Relaxed structures: Fm-3m CsF(110) on I-42d ZnSnAs2(110)

2 cells of CsF(110) on 1 of ZnSnAs2(110), with [1-12] along [1-11]; the film is strained by −1.6% and −1.7% in the plane and +1.7% along its normal. The learned potential PET-MAD placed the film on the substrate, for up to three pairs of terminations. DFT then relaxed up to 6 Å on each side of the interface, with the rest of the substrate held and the rest of the film rigid, and the same atoms of each slab alone.

The interface (22 As, 18 Cs, 18 F, 11 Sn and 11 Zn atoms), relaxed in r2SCAN+rVV10:
80
Lattice="7.1687 0 0 -2.3937 6.7572 0 0 0 53.76" pbc="T T F"
As 2.604 0.789 6.689
As 4.857 4.075 6.744
Zn 2.673 3.09 7.407
Sn -2.019 6.585 7.372
Zn 3.506 0.043 8.87
As 1.245 4.325 8.924
Sn -1.184 3.351 8.996
As 5.871 0.737 9.13
As 2.344 0.762 10.959
Sn 2.394 3.385 11.08
Zn -2.385 6.745 11.099
As 4.849 4.293 11.186
As 6.03 0.924 13.046
Sn 3.584 0 13.144
Zn -1.197 3.379 13.144
As 1.136 4.144 13.241
As 4.72 4.144 15.115
Sn 0 0 15.212
Zn 2.388 3.379 15.212
As 2.445 0.924 15.309
As 1.248 4.303 17.183
Zn 3.584 0 17.281
Sn -1.197 3.379 17.281
As 5.917 0.765 17.378
Zn 0 0 19.349
As 2.333 0.765 19.252
Sn 2.388 3.379 19.349
As 4.833 4.303 19.446
As 6.03 0.924 21.32
Sn 3.584 0 21.418
Zn -1.197 3.379 21.418
As 1.136 4.144 21.515
As 4.727 4.129 23.375
Zn 2.39 3.375 23.487
Sn 4.773 6.742 23.47
As 2.445 0.915 23.595
Sn -1.156 3.371 25.528
As 1.263 4.342 25.463
As 5.865 0.756 25.62
Zn 3.483 0.035 25.657
Zn -2.032 6.612 27.107
Sn 2.58 3.201 27.405
As 4.937 4.248 27.719
As 2.487 0.683 27.784
F 2.07 3.74 29.328
Cs 5.064 1.476 30.172
Cs -0.097 5.098 30.462
F 4.777 6.673 30.733
Cs 1.321 1.709 32.33
F 5.984 3.239 32.417
Cs 3.546 4.874 32.368
F 1.29 6.751 32.405
F -2.322 6.656 34.428
Cs 0.024 5.001 34.545
Cs 4.863 1.58 34.552
F 2.415 3.293 34.594
Cs 1.246 1.599 36.668
F -1.145 3.288 36.668
Cs 3.633 4.977 36.668
F 1.243 6.667 36.668
Cs 4.83 1.599 38.808
F 2.44 3.288 38.808
Cs 0.049 4.977 38.808
F -2.342 6.667 38.808
Cs 1.246 1.599 40.948
F -1.145 3.288 40.948
Cs 3.633 4.977 40.948
F 1.243 6.667 40.948
Cs 4.816 1.597 43.12
F 2.434 3.298 43.061
Cs 0.035 4.975 43.12
F -2.347 6.676 43.061
Cs 1.255 1.608 45.244
Cs 3.642 4.986 45.244
F -1.151 3.283 45.402
F 1.236 6.662 45.402
F 2.451 3.301 47.202
F -2.331 6.679 47.202
Cs 4.828 1.594 47.411
Cs 0.047 4.972 47.411

The strained slab of Fm-3m CsF(110) alone (18 Cs and 18 F atoms), relaxed in r2SCAN+rVV10:
36
Lattice="7.1687 0 0 -2.3937 6.7572 0 0 0 30.72" pbc="T T F"
Cs 4.712 1.751 6.804
Cs -0.069 5.128 6.805
F 7.101 0.06 6.977
F 2.321 3.439 6.977
F 3.52 0.06 8.799
F 5.906 3.438 8.799
Cs 1.128 1.747 8.947
Cs 3.515 5.126 8.948
F 7.107 0.055 11.14
Cs 4.717 1.744 11.075
F 2.326 3.434 11.14
Cs -0.065 5.122 11.076
F 3.525 0.053 13.24
Cs 1.134 1.742 13.24
F 5.912 3.432 13.24
Cs 3.522 5.121 13.24
F 7.109 0.053 15.381
Cs 4.719 1.742 15.381
F 2.328 3.432 15.381
Cs -0.062 5.121 15.381
F 3.525 0.053 17.521
Cs 1.134 1.742 17.521
F 5.912 3.432 17.521
Cs 3.522 5.121 17.521
F 7.104 0.063 19.633
F 2.323 3.441 19.633
Cs 4.705 1.74 19.693
Cs -0.077 5.119 19.693
Cs 1.143 1.751 21.817
Cs 3.531 5.13 21.817
F 3.519 0.048 21.974
F 5.906 3.427 21.974
F 7.12 0.066 23.774
F 2.339 3.444 23.774
Cs 4.717 1.737 23.983
Cs -0.064 5.116 23.983
